Relaxed structures from a DFT study of the reaction SiH2CH3* → SiH2* + CH3* (decomposition of an adsorbed fragment; the group's CH3 moves to a surface Ge atom that is two bonds from its site, and its Si atom bonds to a surface Ge atom that is two bonds from its site) at the two atoms of one dimer (Ge-SiH2CH3 and Ge-H) on otherwise clean Ge(001)-2×1

They can include metastable forms and reference structures, such as a clean host or a free molecule. Learned potentials proposed many of the starting structures, and made any amorphous part.

A slab (CGe112H38Si), relaxed in r2SCAN+rVV10 with the first 64 atoms held:
152
Lattice="16.001 0 0 0 16.001 0 0 0 27.5" pbc="T T F"
H 2 0.829 6
H 6 0.829 6
H 10.001 0.829 6
H 14.001 0.829 6
H 2 3.171 6
H 6 3.171 6
H 10.001 3.171 6
H 14.001 3.171 6
H 2 4.829 6
H 6 4.829 6
H 10.001 4.829 6
H 14.001 4.829 6
H 2 7.171 6
H 6 7.171 6
H 10.001 7.171 6
H 14.001 7.171 6
H 2 8.83 6
H 6 8.83 6
H 10.001 8.83 6
H 14.001 8.83 6
H 2 11.172 6
H 6 11.172 6
H 10.001 11.172 6
H 14.001 11.172 6
H 2 12.83 6
H 6 12.83 6
H 10.001 12.83 6
H 14.001 12.83 6
H 2 15.172 6
H 6 15.172 6
H 10.001 15.172 6
H 14.001 15.172 6
Ge 2 2 7
Ge 6 2 7
Ge 10.001 2 7
Ge 14.001 2 7
Ge 2 6 7
Ge 6 6 7
Ge 10.001 6 7
Ge 14.001 6 7
Ge 2 10.001 7
Ge 6 10.001 7
Ge 10.001 10.001 7
Ge 14.001 10.001 7
Ge 2 14.001 7
Ge 6 14.001 7
Ge 10.001 14.001 7
Ge 14.001 14.001 7
Ge 0 2 8.414
Ge 4 2 8.414
Ge 8.001 2 8.414
Ge 12.001 2 8.414
Ge 0 6 8.414
Ge 4 6 8.414
Ge 8.001 6 8.414
Ge 12.001 6 8.414
Ge 0 10.001 8.414
Ge 4 10.001 8.414
Ge 8.001 10.001 8.414
Ge 12.001 10.001 8.414
Ge 0 14.001 8.414
Ge 4 14.001 8.414
Ge 8.001 14.001 8.414
Ge 12.001 14.001 8.414
Ge 4.014 0 9.827
Ge 7.939 0 9.825
Ge 12.011 -0.001 9.828
Ge 15.936 0 9.824
Ge 4.06 3.999 9.822
Ge 7.987 3.997 9.82
Ge 12.062 3.999 9.824
Ge 15.983 4.001 9.827
Ge 4.011 8 9.825
Ge 7.951 8 9.821
Ge 12.022 8 9.821
Ge 15.935 8.001 9.826
Ge 4.06 12.002 9.821
Ge 7.988 12.004 9.82
Ge 12.064 12.003 9.823
Ge 15.984 12 9.827
Ge 1.967 -0.001 11.144
Ge 2.031 4.001 11.144
Ge 10.027 4.001 11.141
Ge 1.967 7.999 11.147
Ge 9.981 7.998 11.142
Ge 2.031 11.999 11.144
Ge 10.029 12.002 11.138
Ge 9.966 -0.001 11.155
Ge 5.974 0.001 11.333
Ge 13.97 0 11.332
Ge 6.03 3.994 11.321
Ge 14.027 4.007 11.336
Ge 5.979 8 11.315
Ge 13.972 8 11.338
Ge 6.03 12.008 11.319
Ge 14.028 11.994 11.335
Ge 2.001 2 12.532
Ge 10.007 2.005 12.537
Ge 2.002 5.998 12.538
Ge 10.046 5.992 12.513
Ge 2.003 10.001 12.536
Ge 10.052 10.008 12.502
Ge 2.002 13.999 12.534
Ge 10.009 13.995 12.542
Ge 6.003 2.002 12.795
Ge 14.004 2.002 12.791
Ge 5.99 5.999 12.772
Ge 13.984 6.001 12.806
Ge 5.989 10.003 12.768
Ge 13.986 10.001 12.806
Ge 6.004 14 12.793
Ge 14.005 13.999 12.79
Ge 8.11 9.963 14.041
Ge 0.091 1.872 14.128
Ge 8.093 1.862 14.135
Ge 3.914 2.132 14.128
Ge 11.921 2.133 14.134
Ge 3.917 5.872 14.132
Ge 11.883 5.913 14.127
Ge 8.105 6.033 14.059
Ge 0.083 6.132 14.128
Ge 0.085 9.868 14.127
Ge 3.919 10.134 14.132
Ge 11.884 10.091 14.122
Ge 3.916 13.873 14.128
Ge 11.924 13.871 14.138
Ge 0.09 14.128 14.13
Ge 8.09 14.138 14.137
Ge 3.015 0.002 14.914
Ge 11.022 0.002 14.917
Ge 0.988 4.005 14.916
Ge 9.045 3.959 14.939
Ge 3.021 8.003 14.917
Ge 0.988 11.996 14.917
Ge 9.041 12.037 14.93
Ge 11.309 8.005 15.291
Ge 8.808 8.001 15.351
Ge 0.625 0 15.742
Ge 8.631 0 15.746
Ge 3.381 4 15.745
Ge 11.427 4.021 15.739
Ge 0.63 8 15.741
Ge 3.383 12.004 15.744
Ge 11.422 11.979 15.736
H 11.775 8.009 16.762
H 6.357 7.845 17.354
Si 7.811 8.131 17.504
H 7.55 10.586 17.628
C 8.078 9.837 18.223
H 9.138 10.097 18.238
H 8.404 7.077 18.369
H 7.698 9.893 19.245

A slab (CGe112H38Si), relaxed in r2SCAN+rVV10 with the first 64 atoms held:
152
Lattice="16.001 0 0 0 16.001 0 0 0 27.5" pbc="T T F"
H 2 0.829 6
H 6 0.829 6
H 10.001 0.829 6
H 14.001 0.829 6
H 2 3.171 6
H 6 3.171 6
H 10.001 3.171 6
H 14.001 3.171 6
H 2 4.829 6
H 6 4.829 6
H 10.001 4.829 6
H 14.001 4.829 6
H 2 7.171 6
H 6 7.171 6
H 10.001 7.171 6
H 14.001 7.171 6
H 2 8.83 6
H 6 8.83 6
H 10.001 8.83 6
H 14.001 8.83 6
H 2 11.172 6
H 6 11.172 6
H 10.001 11.172 6
H 14.001 11.172 6
H 2 12.83 6
H 6 12.83 6
H 10.001 12.83 6
H 14.001 12.83 6
H 2 15.172 6
H 6 15.172 6
H 10.001 15.172 6
H 14.001 15.172 6
Ge 2 2 7
Ge 6 2 7
Ge 10.001 2 7
Ge 14.001 2 7
Ge 2 6 7
Ge 6 6 7
Ge 10.001 6 7
Ge 14.001 6 7
Ge 2 10.001 7
Ge 6 10.001 7
Ge 10.001 10.001 7
Ge 14.001 10.001 7
Ge 2 14.001 7
Ge 6 14.001 7
Ge 10.001 14.001 7
Ge 14.001 14.001 7
Ge 0 2 8.414
Ge 4 2 8.414
Ge 8.001 2 8.414
Ge 12.001 2 8.414
Ge 0 6 8.414
Ge 4 6 8.414
Ge 8.001 6 8.414
Ge 12.001 6 8.414
Ge 0 10.001 8.414
Ge 4 10.001 8.414
Ge 8.001 10.001 8.414
Ge 12.001 10.001 8.414
Ge 0 14.001 8.414
Ge 4 14.001 8.414
Ge 8.001 14.001 8.414
Ge 12.001 14.001 8.414
Ge 4.063 0 9.822
Ge 7.989 0.001 9.825
Ge 12.063 0 9.824
Ge 15.986 0.001 9.826
Ge 4.018 4.001 9.826
Ge 7.942 3.999 9.825
Ge 12.014 3.996 9.82
Ge 15.942 4 9.823
Ge 4.065 8 9.825
Ge 7.981 8 9.821
Ge 12.05 8.001 9.82
Ge 15.989 8.001 9.827
Ge 4.019 12 9.826
Ge 7.943 12.002 9.826
Ge 12.014 12.003 9.821
Ge 15.942 12.002 9.823
Ge 2.032 0.001 11.144
Ge 10.035 -0.001 11.149
Ge 1.971 4.002 11.145
Ge 9.976 3.998 11.144
Ge 2.034 8.002 11.148
Ge 10.021 8 11.142
Ge 1.972 12 11.145
Ge 9.977 11.996 11.145
Ge 6.029 0.002 11.327
Ge 14.027 0.001 11.333
Ge 5.975 4.008 11.334
Ge 13.971 3.995 11.322
Ge 6.028 8.001 11.336
Ge 14.019 8.001 11.318
Ge 5.976 11.994 11.334
Ge 13.971 12.008 11.322
Ge 1.999 2.001 12.533
Ge 9.998 1.999 12.538
Ge 2.002 6 12.538
Ge 9.965 5.994 12.51
Ge 2.002 10.003 12.539
Ge 9.961 10.003 12.516
Ge 2.001 14.001 12.531
Ge 10.001 13.997 12.532
Ge 5.997 2.002 12.786
Ge 13.999 2.003 12.795
Ge 6.018 6.002 12.804
Ge 14.01 6 12.775
Ge 6.018 10 12.804
Ge 14.01 10.003 12.774
Ge 5.997 14.003 12.785
Ge 14 14.001 12.795
Ge 3.912 1.876 14.127
Ge 11.91 1.863 14.138
Ge 0.087 2.127 14.129
Ge 8.079 2.135 14.129
Ge 0.086 5.867 14.131
Ge 8.123 5.926 14.114
Ge 11.896 6.027 14.068
Ge 3.921 6.134 14.13
Ge 3.922 9.872 14.13
Ge 11.896 9.977 14.07
Ge 0.085 10.129 14.131
Ge 8.119 10.08 14.123
Ge 0.089 13.869 14.128
Ge 8.085 13.882 14.119
Ge 3.912 14.131 14.127
Ge 11.911 14.146 14.135
Ge 8.984 0.009 14.916
Ge 3.016 4.007 14.916
Ge 10.946 3.955 14.935
Ge 0.983 7.998 14.912
Ge 3.016 12 14.915
Ge 10.951 12.053 14.931
Ge 0.988 15.998 14.914
Ge 8.654 8.002 15.338
Ge 11.153 8.002 15.332
Ge 3.378 0.002 15.738
Ge 0.623 3.996 15.744
Ge 8.567 4.026 15.722
Ge 3.37 8.003 15.742
Ge 0.624 12.001 15.742
Ge 8.57 11.995 15.711
Ge 11.375 0.003 15.751
H 11.758 8.001 16.749
H 6.388 7.906 17.522
Si 7.877 7.892 17.587
H 8.296 6.575 18.139
H 8.19 10.253 18.278
C 8.509 9.284 18.664
H 9.6 9.28 18.705
H 8.13 9.176 19.682

A slab (CGe112H38Si), relaxed in r2SCAN+rVV10 with the first 64 atoms held:
152
Lattice="16.001 0 0 0 16.001 0 0 0 25" pbc="T T F"
H 2 0.829 6
H 6 0.829 6
H 10.001 0.829 6
H 14.001 0.829 6
H 2 3.171 6
H 6 3.171 6
H 10.001 3.171 6
H 14.001 3.171 6
H 2 4.829 6
H 6 4.829 6
H 10.001 4.829 6
H 14.001 4.829 6
H 2 7.171 6
H 6 7.171 6
H 10.001 7.171 6
H 14.001 7.171 6
H 2 8.83 6
H 6 8.83 6
H 10.001 8.83 6
H 14.001 8.83 6
H 2 11.172 6
H 6 11.172 6
H 10.001 11.172 6
H 14.001 11.172 6
H 2 12.83 6
H 6 12.83 6
H 10.001 12.83 6
H 14.001 12.83 6
H 2 15.172 6
H 6 15.172 6
H 10.001 15.172 6
H 14.001 15.172 6
Ge 2 2 7
Ge 6 2 7
Ge 10.001 2 7
Ge 14.001 2 7
Ge 2 6 7
Ge 6 6 7
Ge 10.001 6 7
Ge 14.001 6 7
Ge 2 10.001 7
Ge 6 10.001 7
Ge 10.001 10.001 7
Ge 14.001 10.001 7
Ge 2 14.001 7
Ge 6 14.001 7
Ge 10.001 14.001 7
Ge 14.001 14.001 7
Ge 0 2 8.414
Ge 4 2 8.414
Ge 8.001 2 8.414
Ge 12.001 2 8.414
Ge 0 6 8.414
Ge 4 6 8.414
Ge 8.001 6 8.414
Ge 12.001 6 8.414
Ge 0 10.001 8.414
Ge 4 10.001 8.414
Ge 8.001 10.001 8.414
Ge 12.001 10.001 8.414
Ge 0 14.001 8.414
Ge 4 14.001 8.414
Ge 8.001 14.001 8.414
Ge 12.001 14.001 8.414
Ge 4.015 0 9.827
Ge 7.939 0 9.825
Ge 12.011 -0.001 9.828
Ge 15.936 0 9.824
Ge 4.06 3.999 9.822
Ge 7.987 3.998 9.82
Ge 12.062 3.999 9.824
Ge 15.983 4.001 9.827
Ge 4.011 8 9.824
Ge 7.951 8 9.821
Ge 12.022 8 9.821
Ge 15.936 8.001 9.826
Ge 4.059 12.002 9.821
Ge 7.988 12.004 9.82
Ge 12.064 12.003 9.823
Ge 15.984 12.001 9.827
Ge 1.967 0.001 11.144
Ge 2.03 4.002 11.144
Ge 10.026 4 11.14
Ge 1.967 8 11.148
Ge 9.981 7.998 11.142
Ge 2.031 12.002 11.144
Ge 10.029 12.004 11.138
Ge 9.966 -0.001 11.154
Ge 5.974 0 11.333
Ge 13.97 0 11.332
Ge 6.03 3.993 11.321
Ge 14.026 4.007 11.336
Ge 5.979 7.999 11.315
Ge 13.972 8 11.338
Ge 6.029 12.008 11.319
Ge 14.028 11.994 11.335
Ge 2.001 2.002 12.532
Ge 10.008 2.005 12.537
Ge 2.001 5.999 12.539
Ge 10.046 5.992 12.512
Ge 2.003 10.003 12.535
Ge 10.052 10.009 12.502
Ge 2.002 14.002 12.535
Ge 10.008 13.995 12.542
Ge 6.003 2.001 12.795
Ge 14.004 2.002 12.791
Ge 5.989 5.998 12.771
Ge 13.984 6 12.807
Ge 5.988 10.002 12.767
Ge 13.986 10.001 12.806
Ge 6.003 13.999 12.793
Ge 14.004 13.998 12.791
Ge 8.109 9.963 14.04
Ge 0.09 1.872 14.129
Ge 8.092 1.86 14.134
Ge 3.913 2.129 14.127
Ge 11.92 2.131 14.134
Ge 3.917 5.868 14.133
Ge 11.882 5.912 14.127
Ge 8.104 6.032 14.059
Ge 0.082 6.129 14.129
Ge 0.086 9.869 14.128
Ge 3.917 10.13 14.13
Ge 11.883 10.091 14.122
Ge 3.917 13.87 14.129
Ge 11.923 13.869 14.139
Ge 0.089 14.127 14.13
Ge 8.089 14.137 14.137
Ge 3.015 -0.001 14.913
Ge 11.02 -0.001 14.918
Ge 0.986 4.002 14.918
Ge 9.044 3.958 14.937
Ge 3.02 7.999 14.917
Ge 0.988 11.996 14.917
Ge 9.04 12.036 14.931
Ge 8.806 8 15.35
Ge 11.307 8.004 15.291
Ge 0.626 -0.001 15.741
Ge 8.629 -0.001 15.746
Ge 3.38 3.997 15.746
Ge 11.425 4.019 15.739
Ge 0.63 7.999 15.74
Ge 3.383 12.001 15.744
Ge 11.422 11.978 15.737
H 11.772 8.01 16.762
H 6.348 7.847 17.343
Si 7.802 8.133 17.499
H 7.549 10.59 17.615
C 8.068 9.84 18.216
H 9.129 10.097 18.238
H 8.392 7.082 18.369
H 7.682 9.901 19.236

A slab (CGe112H38Si), relaxed in r2SCAN+rVV10 with the first 64 atoms held:
152
Lattice="16.001 0 0 0 16.001 0 0 0 25" pbc="T T F"
H 2 0.829 6
H 6 0.829 6
H 10.001 0.829 6
H 14.001 0.829 6
H 2 3.171 6
H 6 3.171 6
H 10.001 3.171 6
H 14.001 3.171 6
H 2 4.829 6
H 6 4.829 6
H 10.001 4.829 6
H 14.001 4.829 6
H 2 7.171 6
H 6 7.171 6
H 10.001 7.171 6
H 14.001 7.171 6
H 2 8.83 6
H 6 8.83 6
H 10.001 8.83 6
H 14.001 8.83 6
H 2 11.172 6
H 6 11.172 6
H 10.001 11.172 6
H 14.001 11.172 6
H 2 12.83 6
H 6 12.83 6
H 10.001 12.83 6
H 14.001 12.83 6
H 2 15.172 6
H 6 15.172 6
H 10.001 15.172 6
H 14.001 15.172 6
Ge 2 2 7
Ge 6 2 7
Ge 10.001 2 7
Ge 14.001 2 7
Ge 2 6 7
Ge 6 6 7
Ge 10.001 6 7
Ge 14.001 6 7
Ge 2 10.001 7
Ge 6 10.001 7
Ge 10.001 10.001 7
Ge 14.001 10.001 7
Ge 2 14.001 7
Ge 6 14.001 7
Ge 10.001 14.001 7
Ge 14.001 14.001 7
Ge 0 2 8.414
Ge 4 2 8.414
Ge 8.001 2 8.414
Ge 12.001 2 8.414
Ge 0 6 8.414
Ge 4 6 8.414
Ge 8.001 6 8.414
Ge 12.001 6 8.414
Ge 0 10.001 8.414
Ge 4 10.001 8.414
Ge 8.001 10.001 8.414
Ge 12.001 10.001 8.414
Ge 0 14.001 8.414
Ge 4 14.001 8.414
Ge 8.001 14.001 8.414
Ge 12.001 14.001 8.414
Ge 4.015 0 9.827
Ge 7.939 0 9.825
Ge 12.011 -0.001 9.828
Ge 15.936 0 9.824
Ge 4.06 3.999 9.822
Ge 7.987 3.997 9.82
Ge 12.062 3.999 9.824
Ge 15.983 4.001 9.827
Ge 4.011 8 9.825
Ge 7.951 8.001 9.821
Ge 12.022 8 9.821
Ge 15.935 8.001 9.826
Ge 4.06 12.002 9.821
Ge 7.988 12.004 9.82
Ge 12.064 12.003 9.823
Ge 15.984 12 9.827
Ge 1.967 -0.001 11.144
Ge 2.031 4.001 11.144
Ge 10.027 4 11.14
Ge 1.966 8 11.147
Ge 9.981 7.998 11.142
Ge 2.032 12 11.145
Ge 10.029 12.003 11.138
Ge 9.966 -0.001 11.155
Ge 5.974 0 11.333
Ge 13.97 0 11.332
Ge 6.03 3.994 11.321
Ge 14.027 4.007 11.336
Ge 5.979 7.999 11.315
Ge 13.972 8.001 11.338
Ge 6.029 12.008 11.319
Ge 14.028 11.994 11.336
Ge 2.002 2 12.532
Ge 10.008 2.005 12.537
Ge 2.001 5.999 12.538
Ge 10.047 5.991 12.511
Ge 2.003 10.001 12.537
Ge 10.052 10.008 12.502
Ge 2.002 14 12.534
Ge 10.009 13.995 12.541
Ge 6.004 2.002 12.795
Ge 14.004 2.002 12.792
Ge 5.99 5.999 12.771
Ge 13.984 6.001 12.807
Ge 5.989 10.003 12.767
Ge 13.986 10.001 12.807
Ge 6.003 13.999 12.792
Ge 14.005 13.999 12.791
Ge 8.109 9.963 14.04
Ge 0.091 1.871 14.128
Ge 8.093 1.862 14.135
Ge 3.914 2.132 14.128
Ge 11.921 2.133 14.135
Ge 3.918 5.872 14.132
Ge 11.882 5.913 14.127
Ge 8.105 6.032 14.057
Ge 0.083 6.131 14.129
Ge 0.085 9.87 14.129
Ge 3.919 10.133 14.132
Ge 11.883 10.091 14.123
Ge 3.916 13.873 14.128
Ge 11.923 13.87 14.137
Ge 0.09 14.128 14.13
Ge 8.09 14.138 14.136
Ge 3.016 0.002 14.914
Ge 11.021 0 14.917
Ge 0.988 4.004 14.915
Ge 9.044 3.959 14.938
Ge 3.022 8.002 14.916
Ge 0.989 11.997 14.916
Ge 9.04 12.036 14.931
Ge 8.806 8 15.349
Ge 11.307 8.005 15.291
Ge 0.627 0 15.742
Ge 8.63 -0.001 15.745
Ge 3.381 4 15.744
Ge 11.425 4.021 15.739
Ge 0.631 8 15.741
Ge 3.382 12.005 15.744
Ge 11.422 11.979 15.736
H 11.77 8.009 16.762
H 6.358 7.787 17.351
Si 7.803 8.119 17.499
H 7.456 10.564 17.618
C 8.018 9.837 18.208
H 9.069 10.135 18.207
H 8.43 7.088 18.369
H 7.651 9.883 19.235

A slab (CGe112H38Si), relaxed in r2SCAN+rVV10 with the first 64 atoms held:
152
Lattice="16.001 0 0 0 16.001 0 0 0 25" pbc="T T F"
H 2 0.829 6
H 6 0.829 6
H 10.001 0.829 6
H 14.001 0.829 6
H 2 3.171 6
H 6 3.171 6
H 10.001 3.171 6
H 14.001 3.171 6
H 2 4.829 6
H 6 4.829 6
H 10.001 4.829 6
H 14.001 4.829 6
H 2 7.171 6
H 6 7.171 6
H 10.001 7.171 6
H 14.001 7.171 6
H 2 8.83 6
H 6 8.83 6
H 10.001 8.83 6
H 14.001 8.83 6
H 2 11.172 6
H 6 11.172 6
H 10.001 11.172 6
H 14.001 11.172 6
H 2 12.83 6
H 6 12.83 6
H 10.001 12.83 6
H 14.001 12.83 6
H 2 15.172 6
H 6 15.172 6
H 10.001 15.172 6
H 14.001 15.172 6
Ge 2 2 7
Ge 6 2 7
Ge 10.001 2 7
Ge 14.001 2 7
Ge 2 6 7
Ge 6 6 7
Ge 10.001 6 7
Ge 14.001 6 7
Ge 2 10.001 7
Ge 6 10.001 7
Ge 10.001 10.001 7
Ge 14.001 10.001 7
Ge 2 14.001 7
Ge 6 14.001 7
Ge 10.001 14.001 7
Ge 14.001 14.001 7
Ge 0 2 8.414
Ge 4 2 8.414
Ge 8.001 2 8.414
Ge 12.001 2 8.414
Ge 0 6 8.414
Ge 4 6 8.414
Ge 8.001 6 8.414
Ge 12.001 6 8.414
Ge 0 10.001 8.414
Ge 4 10.001 8.414
Ge 8.001 10.001 8.414
Ge 12.001 10.001 8.414
Ge 0 14.001 8.414
Ge 4 14.001 8.414
Ge 8.001 14.001 8.414
Ge 12.001 14.001 8.414
Ge 4.028 0.006 9.835
Ge 7.953 -0.001 9.844
Ge 11.993 0.007 9.843
Ge 15.941 0.005 9.82
Ge 4.057 3.991 9.813
Ge 7.992 3.991 9.823
Ge 12.076 3.983 9.811
Ge 15.988 4 9.829
Ge 4.016 8.006 9.814
Ge 7.963 8.009 9.826
Ge 12.051 8.018 9.8
Ge 15.956 8 9.817
Ge 4.054 11.998 9.828
Ge 7.957 11.999 9.818
Ge 12.02 11.992 9.838
Ge 15.973 12 9.826
Ge 1.97 0.006 11.141
Ge 10.051 3.943 11.119
Ge 2.036 4.003 11.145
Ge 1.979 7.997 11.145
Ge 10.031 8.017 11.115
Ge 2.017 12.004 11.145
Ge 9.968 0.033 11.22
Ge 9.971 11.97 11.168
Ge 13.968 0.03 11.319
Ge 6.016 3.974 11.305
Ge 14.03 4.005 11.331
Ge 5.973 8.008 11.301
Ge 13.995 7.984 11.312
Ge 6.017 12 11.347
Ge 14 11.994 11.324
Ge 5.986 0.023 11.357
Ge 10.141 5.981 12.369
Ge 1.988 2.003 12.534
Ge 2.024 6.001 12.543
Ge 1.985 10.001 12.528
Ge 1.99 14.007 12.531
Ge 9.911 13.97 12.54
Ge 9.907 9.978 12.575
Ge 9.92 2.033 12.654
Ge 5.995 5.992 12.703
Ge 14.03 14.015 12.75
Ge 6.024 2.025 12.849
Ge 13.972 2.015 12.811
Ge 13.995 6.002 12.794
Ge 5.978 9.978 12.801
Ge 14.013 9.985 12.771
Ge 5.987 14.013 12.799
Ge 8.197 5.976 13.739
Ge 0.074 1.876 14.128
Ge 3.903 2.136 14.126
Ge 3.957 5.863 14.132
Ge 11.883 5.878 14.077
Ge 0.092 6.123 14.115
Ge 0.083 9.854 14.136
Ge 11.902 9.918 14.078
Ge 3.89 10.123 14.121
Ge 3.898 13.879 14.126
Ge 0.084 14.137 14.133
Ge 8.06 14.123 14.149
Ge 11.936 14.091 14.075
Ge 11.901 2.247 14.186
Ge 8.03 9.897 14.206
Ge 8.065 2.054 14.306
Ge 3.003 0.01 14.918
Ge 10.899 0.159 14.929
Ge 0.99 4.001 14.917
Ge 3.024 7.982 14.912
Ge 0.969 11.996 14.91
Ge 11.061 12.017 14.949
Ge 11.197 7.893 15.297
Ge 8.571 12.022 15.349
Ge 8.823 4.244 15.366
Ge 8.7 7.751 15.356
Ge 0.61 0.009 15.745
Ge 3.383 4 15.745
Ge 0.63 7.978 15.742
Ge 3.36 12 15.731
Ge 8.548 0.022 15.75
Ge 11.37 4.121 15.785
H 11.762 7.959 16.728
H 6.437 6.014 16.766
Si 7.926 5.971 16.867
C 8.183 12.027 17.276
H 7.099 12.015 17.401
H 8.609 11.142 17.746
H 8.587 12.927 17.736
H 8.288 6.036 18.314

A slab (CGe112H40Si), relaxed in r2SCAN+rVV10 with the first 64 atoms held:
154
Lattice="16.001 0 0 0 16.001 0 0 0 25" pbc="T T F"
H 2 0.829 6
H 6 0.829 6
H 10.001 0.829 6
H 14.001 0.829 6
H 2 3.171 6
H 6 3.171 6
H 10.001 3.171 6
H 14.001 3.171 6
H 2 4.829 6
H 6 4.829 6
H 10.001 4.829 6
H 14.001 4.829 6
H 2 7.171 6
H 6 7.171 6
H 10.001 7.171 6
H 14.001 7.171 6
H 2 8.83 6
H 6 8.83 6
H 10.001 8.83 6
H 14.001 8.83 6
H 2 11.172 6
H 6 11.172 6
H 10.001 11.172 6
H 14.001 11.172 6
H 2 12.83 6
H 6 12.83 6
H 10.001 12.83 6
H 14.001 12.83 6
H 2 15.172 6
H 6 15.172 6
H 10.001 15.172 6
H 14.001 15.172 6
Ge 2 2 7
Ge 6 2 7
Ge 10.001 2 7
Ge 14.001 2 7
Ge 2 6 7
Ge 6 6 7
Ge 10.001 6 7
Ge 14.001 6 7
Ge 2 10.001 7
Ge 6 10.001 7
Ge 10.001 10.001 7
Ge 14.001 10.001 7
Ge 2 14.001 7
Ge 6 14.001 7
Ge 10.001 14.001 7
Ge 14.001 14.001 7
Ge 0 2 8.414
Ge 4 2 8.414
Ge 8.001 2 8.414
Ge 12.001 2 8.414
Ge 0 6 8.414
Ge 4 6 8.414
Ge 8.001 6 8.414
Ge 12.001 6 8.414
Ge 0 10.001 8.414
Ge 4 10.001 8.414
Ge 8.001 10.001 8.414
Ge 12.001 10.001 8.414
Ge 0 14.001 8.414
Ge 4 14.001 8.414
Ge 8.001 14.001 8.414
Ge 12.001 14.001 8.414
Ge 4.027 0.003 9.839
Ge 7.947 0.003 9.835
Ge 11.994 0.007 9.837
Ge 15.938 0.001 9.824
Ge 4.055 3.991 9.812
Ge 7.984 3.994 9.813
Ge 12.072 3.985 9.804
Ge 15.992 3.999 9.826
Ge 4.016 8.008 9.817
Ge 7.959 8.005 9.817
Ge 12.045 8.016 9.799
Ge 15.954 8.003 9.819
Ge 4.062 11.998 9.832
Ge 7.977 12 9.828
Ge 12.022 11.992 9.843
Ge 15.972 12 9.833
Ge 1.969 0 11.144
Ge 2.035 4.002 11.147
Ge 10.042 3.958 11.102
Ge 1.978 8.003 11.147
Ge 10.015 8.044 11.101
Ge 2.023 12.004 11.146
Ge 9.96 0.018 11.195
Ge 9.988 11.976 11.192
Ge 13.963 0.003 11.325
Ge 6.016 3.974 11.305
Ge 14.027 3.998 11.32
Ge 5.978 8.02 11.302
Ge 13.99 8.009 11.315
Ge 6.031 12 11.349
Ge 13.999 11.992 11.337
Ge 5.99 0.008 11.361
Ge 10.121 6.002 12.343
Ge 1.99 2.001 12.533
Ge 2.028 6.003 12.54
Ge 1.99 10.004 12.534
Ge 1.993 14.004 12.539
Ge 9.946 14 12.541
Ge 9.924 2.031 12.591
Ge 9.952 9.964 12.58
Ge 5.988 5.999 12.696
Ge 6.017 2.016 12.838
Ge 13.997 2.003 12.792
Ge 14.038 6.004 12.761
Ge 6.005 9.985 12.815
Ge 13.983 9.992 12.806
Ge 6.014 14.003 12.817
Ge 13.998 14.003 12.786
Ge 8.19 5.994 13.738
Ge 11.911 6.007 14
Ge 0.082 1.868 14.137
Ge 3.902 2.127 14.126
Ge 11.887 2.059 14.116
Ge 3.955 5.868 14.131
Ge 0.106 6.126 14.122
Ge 0.08 9.86 14.136
Ge 11.858 9.982 14.104
Ge 3.904 10.128 14.124
Ge 3.91 13.87 14.131
Ge 11.887 13.961 14.092
Ge 0.079 14.126 14.136
Ge 8.077 9.934 14.202
Ge 8.107 14.076 14.155
Ge 8.083 1.99 14.261
Ge 0.995 3.997 14.916
Ge 3.03 7.99 14.913
Ge 0.977 11.992 14.921
Ge 3.008 15.998 14.921
Ge 10.897 0.009 14.983
Ge 11.192 4.085 15.317
Ge 8.696 4.212 15.343
Ge 8.73 7.765 15.348
Ge 11.225 7.942 15.313
Ge 8.685 12.012 15.397
Ge 11.187 11.979 15.357
Ge 3.388 3.998 15.741
Ge 0.636 7.988 15.744
Ge 3.369 11.998 15.74
Ge 0.615 15.997 15.749
Ge 8.535 15.998 15.761
H 11.78 4.113 16.739
H 11.785 7.884 16.747
H 11.766 12.009 16.784
H 6.508 6.006 16.857
Si 8 5.994 16.883
H 6.971 12.014 17.28
C 8.062 12.023 17.262
H 8.44 11.142 17.78
H 8.422 12.922 17.762
H 8.439 5.995 18.309
